Relaxed point defects in InGaAsP (R3m)

Each is one defect in a periodic cell, named by the atoms that it adds and removes. Nearby atoms may have rearranged, and its site needn't be the most stable one. Unless it was free, the lattice is the bulk crystal's, which may come from another functional.

W in place of one In atom (As12Ga12In11P12W, charge +2, atomic moments summing to 0.9 μB), loosely relaxed in r2SCAN+rVV10:
48
Lattice="-8.1306 2.3471 -6.7053 -2.0326 -8.2149 -6.7053 -10.1633 1.1736 6.7053" pbc="T T T"
P -10.14 -5.856 -10.967
Ga -10.167 -3.484 -10.186
As -3.9 -7.201 -7.707
As -6.174 -3.567 -7.738
As -14.282 -3.507 -7.727
As -10.173 -3.483 -7.745
As -8.183 0.223 -7.707
W -20.269 -4.662 -6.664
In -16.261 -4.741 -6.666
In -12.227 -4.654 -6.725
In -8.216 -4.746 -6.698
In -4.1 -4.69 -6.699
In -14.214 -1.166 -6.685
In -10.185 -1.152 -6.683
In -6.11 -1.211 -6.7
P -12.185 -4.675 -4.168
P -8.151 -4.707 -4.152
P -4.088 -4.697 -4.161
P -6.111 -1.194 -4.162
P -16.237 -4.698 -4.122
P -14.227 -1.171 -4.15
P -10.16 -1.175 -4.149
P -18.286 -1.15 -4.122
P -12.199 2.349 -4.148
Ga -14.181 -5.873 -3.52
Ga -10.17 -5.868 -3.528
Ga -6.109 -5.871 -3.457
Ga -8.136 -2.357 -3.457
Ga -16.252 -2.341 -3.466
Ga -12.196 -2.334 -3.459
Ga -4.061 -2.346 -3.505
Ga -6.066 1.148 -3.481
Ga -14.224 1.17 -3.46
Ga -10.181 1.165 -3.478
As -4.059 -2.344 -1.063
As -10.255 -5.919 -0.978
As -8.144 -2.402 -1.022
As -12.222 -2.348 -1.024
As -6.072 1.143 -1.039
As -14.247 1.157 -1.025
As -10.097 1.213 -1.041
In -12.157 0.027 -0.054
In -10.206 -3.493 0.038
In -8.113 -0.047 -0.02
In -4.058 -0.031 0.023
P -12.184 0.009 2.517
P -8.113 0.006 2.536
Ga -10.147 -1.129 3.185

W in place of one In atom (As12Ga12In11P12W, charge +2, atomic moments summing to 0.9 μB), loosely relaxed in HSE06:
48
Lattice="-8.1306 2.3471 -6.7053 -2.0326 -8.2149 -6.7053 -10.1633 1.1736 6.7053" pbc="T T T"
P -10.141 -5.851 -10.971
Ga -10.167 -3.475 -10.194
As -3.874 -7.215 -7.703
As -6.156 -3.557 -7.729
As -14.281 -3.511 -7.722
As -10.163 -3.481 -7.748
As -8.184 0.254 -7.705
In -16.273 -4.737 -6.664
In -12.217 -4.659 -6.726
In -8.198 -4.735 -6.695
In -4.086 -4.702 -6.698
In -14.22 -1.169 -6.686
In -6.113 -1.192 -6.697
In -10.178 -1.145 -6.687
W -20.274 -4.664 -6.643
P -12.186 -4.681 -4.169
P -4.092 -4.699 -4.166
P -14.226 -1.168 -4.152
P -10.163 -1.182 -4.159
P -6.111 -1.195 -4.166
P -12.197 2.349 -4.16
P -16.236 -4.699 -4.123
P -8.154 -4.706 -4.148
P -18.281 -1.148 -4.124
Ga -14.18 -5.879 -3.518
Ga -10.174 -5.875 -3.529
Ga -6.114 -5.873 -3.456
Ga -8.14 -2.356 -3.455
Ga -16.246 -2.34 -3.463
Ga -12.198 -2.338 -3.461
Ga -4.065 -2.35 -3.497
Ga -6.065 1.147 -3.491
Ga -14.221 1.173 -3.461
Ga -10.186 1.157 -3.487
As -4.057 -2.344 -1.054
As -10.287 -5.938 -0.97
As -12.219 -2.356 -1.023
As -8.149 -2.399 -1.014
As -14.252 1.163 -1.022
As -10.106 1.209 -1.045
As -6.065 1.153 -1.045
In -12.164 0.022 -0.053
In -10.209 -3.506 0.04
In -8.113 -0.036 -0.023
In -4.049 -0.028 0.018
P -12.192 0.006 2.515
P -8.116 0.001 2.534
Ga -10.152 -1.124 3.183

W in place of one In atom (As12Ga12In11P12W, charge +1, atomic moments summing to 1.8 μB), loosely relaxed in HSE06:
48
Lattice="-8.1306 2.3471 -6.7053 -2.0326 -8.2149 -6.7053 -10.1633 1.1736 6.7053" pbc="T T T"
P -10.154 -5.861 -10.968
Ga -10.169 -3.5 -10.189
As -3.903 -7.144 -7.691
As -14.27 -3.519 -7.727
As -10.166 -3.477 -7.741
As -6.136 -3.542 -7.723
As -8.139 0.193 -7.692
W -20.286 -4.671 -6.654
In -16.278 -4.728 -6.674
In -12.21 -4.668 -6.721
In -8.181 -4.725 -6.709
In -4.079 -4.709 -6.716
In -14.23 -1.174 -6.697
In -6.117 -1.176 -6.716
In -10.165 -1.125 -6.704
P -12.193 -4.689 -4.168
P -8.156 -4.708 -4.159
P -4.086 -4.7 -4.175
P -14.231 -1.172 -4.157
P -10.166 -1.179 -4.167
P -6.111 -1.189 -4.175
P -12.198 2.345 -4.167
P -16.243 -4.701 -4.131
P -18.29 -1.155 -4.132
Ga -14.193 -5.882 -3.482
Ga -10.177 -5.877 -3.489
Ga -6.111 -5.873 -3.467
Ga -8.139 -2.355 -3.466
Ga -4.073 -2.353 -3.492
Ga -16.254 -2.344 -3.455
Ga -12.196 -2.342 -3.464
Ga -14.224 1.175 -3.463
Ga -10.163 1.17 -3.489
Ga -6.084 1.158 -3.487
As -4.071 -2.349 -1.051
As -10.269 -5.928 -0.974
As -8.15 -2.385 -1.021
As -12.213 -2.342 -1.024
As -6.063 1.148 -1.04
As -14.234 1.161 -1.023
As -10.122 1.199 -1.042
In -10.204 -3.516 0.03
In -12.167 0.019 -0.029
In -8.118 -0.026 -0.016
In -4.025 -0.024 0.002
P -12.198 0.002 2.527
P -8.128 -0.003 2.537
Ga -10.162 -1.136 3.221

W in place of one In atom (As12Ga12In11P12W, atomic moments summing to 2.5 μB), loosely relaxed in HSE06:
48
Lattice="-8.1306 2.3471 -6.7053 -2.0326 -8.2149 -6.7053 -10.1633 1.1736 6.7053" pbc="T T T"
W -10.129 -5.849 -13.168
P -10.165 -5.859 -10.776
Ga -10.165 -3.48 -10.17
As -3.839 -7.168 -7.719
As -14.28 -3.526 -7.737
As -6.122 -3.536 -7.738
As -10.166 -3.438 -7.724
As -8.126 0.258 -7.723
In -4.077 -4.754 -6.744
In -16.336 -4.7 -6.714
In -12.209 -4.657 -6.724
In -8.174 -4.719 -6.738
In -6.153 -1.155 -6.745
In -10.117 -1.074 -6.711
P -16.252 -4.707 -4.164
P -12.194 -4.692 -4.18
P -8.135 -4.695 -4.189
P -4.082 -4.699 -4.189
P -18.294 -1.163 -4.166
P -14.234 -1.173 -4.17
P -10.166 -1.171 -4.168
P -6.108 -1.184 -4.191
P -12.193 2.341 -4.168
Ga -14.207 -5.875 -3.469
Ga -10.163 -5.87 -3.483
Ga -6.107 -5.866 -3.48
Ga -16.266 -2.354 -3.474
Ga -8.131 -2.353 -3.477
Ga -4.073 -2.352 -3.497
Ga -12.197 -2.349 -3.473
Ga -14.232 1.178 -3.471
Ga -6.072 1.155 -3.468
Ga -10.178 1.164 -3.446
As -4.068 -2.346 -1.051
As -10.346 -5.977 -1.018
As -12.212 -2.351 -1.031
As -8.162 -2.391 -1.029
As -6.032 1.131 -1.023
As -14.237 1.163 -1.028
As -10.138 1.189 -1.006
In -10.209 -3.586 -0.011
In -6.1 -3.521 -0.007
In -12.189 0.002 -0.015
In -8.107 -0.032 -0.021
In -3.96 -0.005 -0.005
P -12.204 -0.002 2.527
P -8.132 -0.002 2.525
Ga -10.162 -1.155 3.234

W in place of one In atom (As12Ga12In11P12W, charge +3), loosely relaxed in HSE06:
48
Lattice="-8.1306 2.3471 -6.7053 -2.0326 -8.2149 -6.7053 -10.1633 1.1736 6.7053" pbc="T T T"
W -10.121 -5.845 -13.32
P -10.165 -5.865 -10.953
Ga -10.179 -3.455 -10.206
As -10.179 -3.472 -7.755
As -3.812 -7.19 -7.709
As -6.187 -3.574 -7.735
As -14.307 -3.494 -7.729
As -8.131 0.293 -7.711
In -8.232 -4.753 -6.699
In -16.272 -4.745 -6.651
In -4.097 -4.664 -6.696
In -12.249 -4.646 -6.721
In -14.198 -1.156 -6.682
In -6.083 -1.219 -6.696
In -10.168 -1.141 -6.675
P -12.19 -4.677 -4.163
P -8.165 -4.71 -4.155
P -4.103 -4.696 -4.168
P -10.161 -1.187 -4.151
P -6.111 -1.207 -4.167
P -12.199 2.353 -4.15
P -16.241 -4.699 -4.116
P -18.282 -1.151 -4.12
P -14.225 -1.168 -4.149
Ga -14.184 -5.879 -3.555
Ga -10.181 -5.879 -3.545
Ga -6.126 -5.871 -3.465
Ga -8.142 -2.366 -3.464
Ga -4.064 -2.352 -3.499
Ga -16.242 -2.338 -3.464
Ga -12.202 -2.336 -3.464
Ga -10.201 1.147 -3.472
Ga -6.055 1.125 -3.5
Ga -14.22 1.167 -3.465
As -4.032 -2.329 -1.057
As -6.057 1.136 -1.051
As -10.334 -5.959 -0.969
As -8.143 -2.421 -1.022
As -12.209 -2.346 -1.025
As -14.236 1.168 -1.026
As -10.078 1.223 -1.033
In -8.111 -0.063 -0.015
In -12.147 0.032 -0.045
In -4.037 -0.024 0.033
In -10.211 -3.494 0.051
P -12.191 0.006 2.524
P -8.115 -0.005 2.543
Ga -10.154 -1.128 3.148

W in place of one In atom (As12Ga12In11P12W, charge -1), loosely relaxed in HSE06:
48
Lattice="-8.1306 2.3471 -6.7053 -2.0326 -8.2149 -6.7053 -10.1633 1.1736 6.7053" pbc="T T T"
P -10.147 -5.84 -11.16
Ga -10.149 -3.575 -10.202
As -3.968 -7.086 -7.661
As -14.227 -3.512 -7.721
As -10.162 -3.496 -7.738
As -6.105 -3.513 -7.728
As -8.128 0.128 -7.66
In -16.279 -4.665 -6.678
In -12.186 -4.692 -6.693
In -8.144 -4.685 -6.696
In -4.073 -4.696 -6.69
In -6.108 -1.161 -6.691
In -10.155 -1.148 -6.697
P -12.188 -4.683 -4.15
P -8.137 -4.679 -4.15
P -10.169 -1.161 -4.153
P -6.099 -1.152 -4.15
P -12.199 2.358 -4.155
P -16.255 -4.681 -4.135
P -4.065 -4.685 -4.148
P -18.288 -1.151 -4.13
P -14.221 -1.149 -4.148
Ga -6.094 -5.852 -3.466
Ga -16.255 -2.331 -3.463
Ga -8.126 -2.323 -3.463
Ga -4.077 -2.339 -3.462
Ga -10.094 1.23 -3.524
Ga -6.154 1.24 -3.498
Ga -14.217 -5.85 -3.421
Ga -10.153 -5.846 -3.406
Ga -12.183 -2.333 -3.449
Ga -14.223 1.206 -3.448
As -10.162 1.19 -1.052
As -12.196 -2.335 -1.001
As -8.136 -2.334 -1.011
As -4.068 -2.331 -1.017
As -14.227 1.193 -1
As -6.097 1.189 -1.034
As -10.273 -5.915 -0.934
In -10.164 -3.527 0.031
In -6.101 -3.51 0.01
In -12.187 0.019 0.011
In -8.139 0.025 0.011
In -4.06 0.022 0.006
P -12.209 0.012 2.556
P -8.133 0.022 2.555
Ga -10.16 -1.146 3.283
W -10.179 1.183 6.643

W in place of one In atom (As12Ga12In11P12W, charge -3), relaxed in HSE06:
48
Lattice="-8.1306 2.3471 -6.7053 -2.0326 -8.2149 -6.7053 -10.1633 1.1736 6.7053" pbc="T T T"
W -10.06 -5.824 -12.422
Ga -10.085 -3.584 -11.017
P -10.347 -6.003 -10.197
As -10.121 -3.492 -8.01
As -6.168 -3.575 -7.757
As -14.14 -3.527 -7.75
As -3.7 -7.25 -7.451
As -8.118 0.399 -7.454
In -8.256 -4.783 -6.76
In -4.123 -4.784 -6.8
In -12.042 -4.693 -6.753
In -10.056 -1.218 -6.793
In -6.192 -1.199 -6.802
In -16.187 -4.656 -6.716
Ga -6.095 1.249 -4.33
P -4.094 -4.658 -4.243
P -10.213 -1.291 -4.214
P -14.234 -1.19 -4.156
P -6.073 -1.237 -4.244
P -12.309 2.34 -4.208
P -12.142 -4.752 -4.137
P -16.078 -4.728 -4.143
P -8.156 -4.724 -4.133
P -18.217 -1.023 -4.142
Ga -10.374 1.036 -3.601
Ga -6.074 -5.849 -3.5
Ga -16.273 -2.369 -3.491
Ga -8.094 -2.357 -3.497
Ga -4.093 -2.374 -3.457
Ga -12.206 -2.415 -3.445
Ga -14.281 1.178 -3.444
Ga -14.11 -5.917 -3.257
Ga -10.163 -5.88 -3.207
As -6.034 1.171 -1.3
As -12.199 -2.368 -0.991
As -8.082 -2.291 -1.043
As -4.017 -2.332 -1.009
As -10.207 1.129 -1.044
As -14.234 1.161 -0.99
As -10.322 -5.976 -0.667
In -4.035 0.093 -0.079
In -10.085 -3.5 -0.009
In -6.063 -3.514 -0.016
In -8.034 0.109 -0.045
In -12.202 -0.019 0.073
P -12.198 -0.015 2.622
P -8.143 0.056 2.571
Ga -10.134 -1.07 3.447

W in place of one In atom (As12Ga12In11P12W, charge -2, atomic moments summing to 1 μB), loosely relaxed in HSE06:
48
Lattice="-8.1306 2.3471 -6.7053 -2.0326 -8.2149 -6.7053 -10.1633 1.1736 6.7053" pbc="T T T"
W -10.079 -5.834 -12.54
Ga -10.089 -3.557 -10.852
P -10.426 -6.035 -10.316
As -10.109 -3.47 -7.995
As -6.15 -3.564 -7.755
As -14.158 -3.526 -7.748
As -3.698 -7.238 -7.498
As -8.104 0.394 -7.501
In -8.237 -4.77 -6.772
In -4.106 -4.772 -6.786
In -12.052 -4.666 -6.763
In -10.062 -1.186 -6.775
In -6.172 -1.19 -6.785
In -16.21 -4.66 -6.717
In -14.194 -1.171 -6.716
P -16.085 -4.714 -4.15
P -12.137 -4.74 -4.16
P -8.152 -4.72 -4.156
P -4.093 -4.663 -4.236
P -10.211 -1.278 -4.2
P -14.228 -1.185 -4.158
P -6.074 -1.235 -4.235
P -18.207 -1.039 -4.151
P -12.301 2.337 -4.202
Ga -6.078 1.234 -4.14
Ga -6.079 -5.853 -3.49
Ga -16.254 -2.361 -3.489
Ga -8.098 -2.36 -3.488
Ga -4.081 -2.37 -3.454
Ga -10.448 0.997 -3.461
Ga -12.208 -2.414 -3.449
Ga -14.281 1.177 -3.449
Ga -14.104 -5.906 -3.303
Ga -10.158 -5.881 -3.261
As -6.014 1.175 -1.291
As -12.19 -2.372 -0.997
As -8.085 -2.31 -1.041
As -4.022 -2.337 -1.015
As -10.206 1.133 -0.985
As -14.232 1.167 -0.997
As -10.322 -5.978 -0.739
In -8.019 0.085 -0.06
In -4.015 0.071 -0.071
In -10.094 -3.52 -0.012
In -12.223 -0.032 0.077
P -8.13 0.049 2.544
P -12.196 -0.013 2.618
Ga -10.124 -1.071 3.4

Sb in place of one Ga atom (As12Ga11In12P12Sb, charge -2), loosely relaxed in r2SCAN+rVV10:
48
Lattice="-8.1306 2.3471 -6.7053 -2.0326 -8.2149 -6.7053 -10.1633 1.1736 6.7053" pbc="T T T"
P -10.213 -5.933 -10.948
Ga -10.136 -3.644 -10.17
As -6.026 -3.485 -7.779
As -4.148 -7.068 -7.731
As -14.196 -3.563 -7.691
As -10.185 -3.606 -7.699
As -8.197 -0.095 -7.748
In -16.285 -4.687 -6.686
In -4.054 -4.733 -6.673
In -8.049 -4.61 -6.688
In -10.22 -1.243 -6.681
In -6.114 -1.156 -6.677
In -12.213 -4.769 -6.564
P -7.517 -4.267 -4.233
P -18.339 -1.333 -4.209
P -14.193 -1.165 -4.193
P -12.314 -4.803 -4.056
P -16.356 -4.655 -4.138
P -3.942 -4.716 -4.129
P -10.231 -1.249 -4.144
P -6.047 -1.019 -4.125
P -12.276 2.365 -4.13
Sb -9.414 -6.024 -3.77
Ga -14.36 -5.826 -3.491
Ga -12.259 -2.459 -3.485
Ga -16.211 -2.306 -3.511
Ga -4.085 -2.334 -3.463
Ga -8.065 -2.131 -3.45
Ga -10.241 1.143 -3.545
Ga -14.329 1.173 -3.468
Ga -5.957 -5.855 -3.42
Ga -6.143 1.287 -3.409
As -10.108 -5.895 -1.166
As -10.189 1.16 -1.061
As -12.218 -2.36 -1.034
As -8.135 -2.342 -1.033
As -4.078 -2.34 -1.023
As -14.253 1.182 -1.023
As -6.2 1.212 -0.928
In -10.182 -3.572 -0.071
In -6.107 -3.54 -0.028
In -12.219 -0.01 -0.008
In -4.147 0.002 0.033
In -8.239 -0.053 0.101
P -12.276 -0.024 2.546
P -8.352 -0.365 2.594
Ga -10.349 -1.393 3.199
In -10.175 1.143 6.557

Sb in place of one Ga atom (As12Ga11In12P12Sb, charge -4), loosely relaxed in r2SCAN+rVV10:
48
Lattice="-8.1306 2.3471 -6.7053 -2.0326 -8.2149 -6.7053 -10.1633 1.1736 6.7053" pbc="T T T"
P -10.22 -5.892 -10.765
Ga -10.038 -3.528 -10.183
As -6.274 -3.612 -7.784
As -10.263 -3.547 -7.753
As -4.137 -7.052 -7.688
As -14.345 -3.558 -7.708
As -8.176 -0.035 -7.691
In -16.489 -4.683 -6.719
In -4.193 -4.668 -6.68
In -6.149 -1.284 -6.669
In -10.185 -1.234 -6.667
In -12.304 -4.695 -6.615
In -8.209 2.316 -6.583
In -8.42 -4.844 -6.53
P -6.89 -3.986 -4.553
P -16.271 -4.615 -4.178
P -18.245 -1.203 -4.178
P -14.167 -1.121 -4.179
P -12.256 -4.735 -4.086
P -3.868 -4.687 -4.136
P -10.168 -1.247 -4.119
P -6.027 -1.003 -4.122
P -12.288 2.407 -4.116
Sb -9.305 -5.277 -3.884
Ga -14.285 -5.831 -3.466
Ga -12.211 -2.414 -3.457
Ga -16.162 -2.275 -3.475
Ga -4.05 -2.319 -3.453
Ga -10.243 1.15 -3.47
Ga -14.326 1.226 -3.458
Ga -6.05 1.296 -3.472
Ga -5.997 -5.81 -3.421
Ga -8.078 -2.322 -3.42
As -10.367 -5.971 -1.165
As -12.262 -2.359 -1
As -8.23 -2.412 -0.999
As -4.082 -2.35 -0.997
As -14.291 1.139 -1
As -6.186 1.122 -1.039
As -10.206 1.166 -0.994
In -10.276 -3.703 -0.012
In -6.136 -3.533 -0.023
In -12.232 -0.004 0.04
In -4.147 0.019 0.04
In -8.205 -0.074 0.091
P -12.218 -0.002 2.588
P -8.222 0.003 2.619
Ga -10.163 -1.224 3.234

Sb in place of one Ga atom (As12Ga11In12P12Sb, charge -3, atomic moments summing to 0.5 μB), loosely relaxed in r2SCAN+rVV10:
48
Lattice="-8.1306 2.3471 -6.7053 -2.0326 -8.2149 -6.7053 -10.1633 1.1736 6.7053" pbc="T T T"
P -10.217 -5.89 -10.741
Ga -10.066 -3.503 -10.187
As -6.288 -3.615 -7.79
As -10.274 -3.526 -7.763
As -4.095 -7.062 -7.674
As -14.367 -3.557 -7.718
As -8.175 -0.012 -7.673
In -16.478 -4.713 -6.703
In -12.321 -4.671 -6.656
In -4.204 -4.666 -6.715
In -6.149 -1.287 -6.707
In -10.181 -1.222 -6.66
In -8.423 -4.868 -6.61
In -8.151 2.332 -6.557
P -7.107 -4.107 -4.474
P -3.892 -4.668 -4.172
P -16.27 -4.626 -4.168
P -18.248 -1.179 -4.179
P -14.174 -1.112 -4.188
P -6.001 -1.022 -4.165
P -12.343 -4.66 -4.136
P -10.151 -1.211 -4.109
P -12.217 2.389 -4.106
Sb -9.582 -5.347 -4.027
Ga -16.173 -2.274 -3.479
Ga -6.056 1.265 -3.469
Ga -14.297 -5.833 -3.431
Ga -5.909 -5.807 -3.41
Ga -12.22 -2.358 -3.444
Ga -4.03 -2.317 -3.449
Ga -7.998 -2.224 -3.406
Ga -10.21 1.148 -3.39
Ga -14.269 1.214 -3.449
As -10.327 -5.97 -1.159
As -8.245 -2.409 -1.004
As -4.084 -2.364 -0.998
As -12.267 -2.349 -0.995
As -14.271 1.123 -0.999
As -6.147 1.071 -1.039
As -10.187 1.164 -0.947
In -10.284 -3.698 -0.011
In -6.152 -3.532 -0.033
In -8.177 -0.085 0.09
In -12.222 -0.007 0.062
In -4.094 -0.005 0.051
P -12.19 0.015 2.602
P -8.179 -0.019 2.613
Ga -10.148 -1.21 3.276

Sb in place of one Ga atom (As12Ga11In12P12Sb, charge -1, atomic moments summing to 0.4 μB), loosely relaxed in r2SCAN+rVV10:
48
Lattice="-8.1306 2.3471 -6.7053 -2.0326 -8.2149 -6.7053 -10.1633 1.1736 6.7053" pbc="T T T"
P -10.228 -5.91 -10.922
Ga -10.118 -3.625 -10.127
As -6.029 -3.486 -7.752
As -4.143 -7.047 -7.714
As -10.161 -3.599 -7.656
As -14.206 -3.527 -7.71
As -8.173 -0.071 -7.715
In -16.273 -4.695 -6.727
In -4.045 -4.71 -6.665
In -8.026 -4.642 -6.661
In -10.196 -1.233 -6.659
In -6.102 -1.156 -6.668
In -12.243 -4.727 -6.602
P -16.376 -4.657 -4.168
P -7.6 -4.398 -4.165
P -18.319 -1.292 -4.164
P -14.195 -1.157 -4.17
P -12.488 -4.697 -4.087
P -3.925 -4.706 -4.121
P -10.186 -1.235 -4.118
P -6.039 -1.055 -4.123
P -12.259 2.35 -4.118
Sb -9.882 -5.684 -3.796
Ga -14.431 -5.872 -3.453
Ga -16.216 -2.321 -3.482
Ga -10.223 1.136 -3.48
Ga -5.898 -5.866 -3.427
Ga -12.242 -2.385 -3.443
Ga -4.059 -2.345 -3.445
Ga -8.025 -2.188 -3.426
Ga -14.288 1.151 -3.446
Ga -6.162 1.258 -3.425
As -10.14 -5.86 -1.131
As -12.199 -2.348 -1.005
As -8.123 -2.334 -1.003
As -4.054 -2.345 -1.007
As -14.227 1.161 -1.008
As -10.159 1.17 -1.013
As -6.162 1.205 -0.953
In -10.166 -3.542 -0.018
In -6.089 -3.52 -0.004
In -12.189 -0.001 0.028
In -4.128 -0.005 0.045
In -8.177 -0.033 0.105
P -8.278 -0.239 2.621
P -12.239 -0.024 2.575
Ga -10.267 -1.344 3.251
In -10.187 1.155 6.595

Sb in place of one Ga atom (As23Ga22In23P23Sb, charge +2), relaxed in r2SCAN+rVV10:
92
Lattice="0 2.3471 13.4107 12.1959 -2.3471 6.7053 10.1633 10.562 0" pbc="T T T"
P 4.063 -0.003 2.545
P 6.097 3.522 2.542
P 8.128 7.034 2.551
P 12.194 7.04 2.554
P 10.159 10.565 2.554
Ga 4.066 2.342 3.233
Ga 8.123 2.357 3.241
Ga 6.084 5.859 3.247
Ga 10.157 5.863 3.244
Ga 12.193 9.389 3.228
As 10.148 -1.161 5.68
As 12.203 2.346 5.676
As 4.094 2.36 5.672
As 8.138 2.35 5.671
As 6.102 5.87 5.675
As 10.167 5.85 5.68
As 14.233 5.867 5.681
As 8.114 9.382 5.664
As 12.22 9.382 5.666
As 16.268 9.397 5.667
In 2.039 1.18 6.617
In 10.165 8.218 6.619
In 12.197 -2.241 6.724
In 6.112 1.172 6.696
In 10.165 1.194 6.707
In 14.232 1.192 6.708
In 4.063 4.701 6.693
In 8.121 4.69 6.697
In 12.205 4.688 6.699
In 16.249 4.685 6.707
In 14.25 8.208 6.692
In 18.281 8.226 6.711
P 2.135 1.235 9.198
P 6.109 1.169 9.24
P 10.162 1.182 9.249
P 14.235 1.173 9.248
P 4.068 4.696 9.237
P 8.12 4.686 9.243
P 12.197 4.687 9.241
P 16.261 4.689 9.247
P 10.161 8.101 9.204
P 14.255 8.199 9.237
P 18.299 8.214 9.249
Ga 8.14 -0.007 9.942
Ga 12.195 0.013 9.929
Ga 6.084 3.509 9.949
Ga 10.156 3.523 9.947
Ga 14.23 3.514 9.947
Ga 20.318 7.035 9.931
Ga 2.021 3.608 9.971
Ga 8.043 7 9.973
Ga 12.272 7 9.97
Ga 16.282 7.022 9.951
Ga 14.296 10.509 9.967
Sb 10.158 10.56 9.988
As 8.121 0.017 12.38
As 12.203 0.03 12.368
As 2.058 3.532 12.386
As 6.106 3.524 12.375
As 10.166 3.523 12.375
As 14.236 3.527 12.376
As 8.135 7.018 12.387
As 12.193 7.021 12.385
As 16.259 7.049 12.379
As 14.244 10.584 12.383
As 10.164 10.563 12.567
In 20.333 9.392 13.323
In 4.083 2.36 13.418
In 8.135 2.359 13.403
In 12.201 2.371 13.4
In 6.081 5.858 13.414
In 10.163 5.851 13.42
In 14.241 5.861 13.411
In 18.277 5.861 13.397
In 8.036 9.333 13.428
In 12.288 9.335 13.431
In 16.27 9.383 13.407
P 8.122 2.359 15.945
P 12.194 2.38 15.945
P 18.265 5.853 15.943
P 20.222 9.449 15.908
P 10.156 5.876 15.955
P 14.221 5.876 15.952
P 16.25 9.396 15.95
Ga 6.094 1.179 16.65
Ga 10.162 1.264 16.675
Ga 12.187 4.724 16.66
Ga 16.229 4.687 16.66
Ga 14.223 8.209 16.665
Ga 18.214 8.166 16.675
As 16.267 4.697 19.085
As 18.279 8.233 19.088

Sb in place of one Ga atom (As23Ga22In23P23Sb), relaxed in r2SCAN+rVV10:
92
Lattice="0 2.3471 13.4107 12.1959 -2.3471 6.7053 10.1633 10.562 0" pbc="T T T"
P 6.098 3.545 2.529
P 8.133 7.045 2.502
P 12.151 7.06 2.5
P 10.169 10.541 2.51
P 4.064 0.002 2.556
Ga 4.085 2.349 3.234
Ga 8.115 2.379 3.224
Ga 6.096 5.881 3.222
Ga 10.146 5.853 3.201
Ga 12.185 9.392 3.257
As 10.17 5.833 5.631
As 10.155 -1.155 5.679
As 8.157 2.346 5.66
As 12.218 2.342 5.668
As 4.115 2.376 5.655
As 6.123 5.891 5.659
As 14.218 5.881 5.665
As 8.163 9.401 5.702
As 12.188 9.404 5.708
As 16.268 9.383 5.676
In 2.107 1.205 6.719
In 6.124 1.173 6.681
In 10.187 1.183 6.71
In 14.242 1.181 6.714
In 4.091 4.718 6.691
In 8.133 4.685 6.685
In 12.201 4.685 6.69
In 16.239 4.699 6.709
In 10.172 8.149 6.698
In 14.228 8.218 6.704
In 18.296 8.219 6.716
P 6.182 1.149 9.224
P 2.36 1.36 9.243
P 8.115 4.621 9.231
P 12.241 4.614 9.235
P 4.125 4.773 9.235
P 10.167 7.851 9.223
P 14.25 1.148 9.257
P 10.215 1.155 9.254
P 16.259 4.7 9.253
P 14.234 8.211 9.252
P 18.311 8.206 9.259
Sb 10.166 10.563 9.646
Ga 8.184 -0.005 9.93
Ga 6.098 3.484 9.939
Ga 10.177 3.493 9.944
Ga 8.083 6.927 9.948
Ga 12.246 6.915 9.95
Ga 16.261 7.046 9.947
Ga 12.226 -0.033 9.965
Ga 14.253 3.476 9.952
Ga 2.131 3.628 9.955
Ga 20.335 7.031 9.957
Ga 14.36 10.573 9.953
As 10.165 10.565 12.305
As 8.115 0.018 12.355
As 12.219 -0.028 12.417
As 2.067 3.535 12.385
As 6.099 3.527 12.374
As 10.183 3.505 12.375
As 14.24 3.521 12.385
As 8.142 7.019 12.374
As 12.215 7.018 12.377
As 16.276 7.041 12.382
As 14.256 10.573 12.38
In 12.211 9.382 13.347
In 4.082 2.348 13.424
In 12.213 2.333 13.412
In 8.13 2.356 13.396
In 10.175 5.849 13.394
In 6.095 5.874 13.398
In 14.246 5.865 13.416
In 18.31 5.879 13.411
In 8.111 9.38 13.352
In 16.269 9.382 13.411
In 20.286 9.419 13.406
P 8.088 2.41 15.939
P 10.168 5.859 15.934
P 16.176 9.396 15.95
P 20.014 9.575 15.931
P 12.205 2.346 15.961
P 14.224 5.88 15.955
P 18.306 5.897 15.959
Ga 12.201 4.685 16.645
Ga 16.283 4.742 16.646
Ga 14.16 8.226 16.636
Ga 6.081 1.176 16.655
Ga 10.091 1.275 16.663
Ga 18.169 8.251 16.668
As 16.267 4.711 19.084
As 18.268 8.229 19.094
In 12.206 0.019 20.061
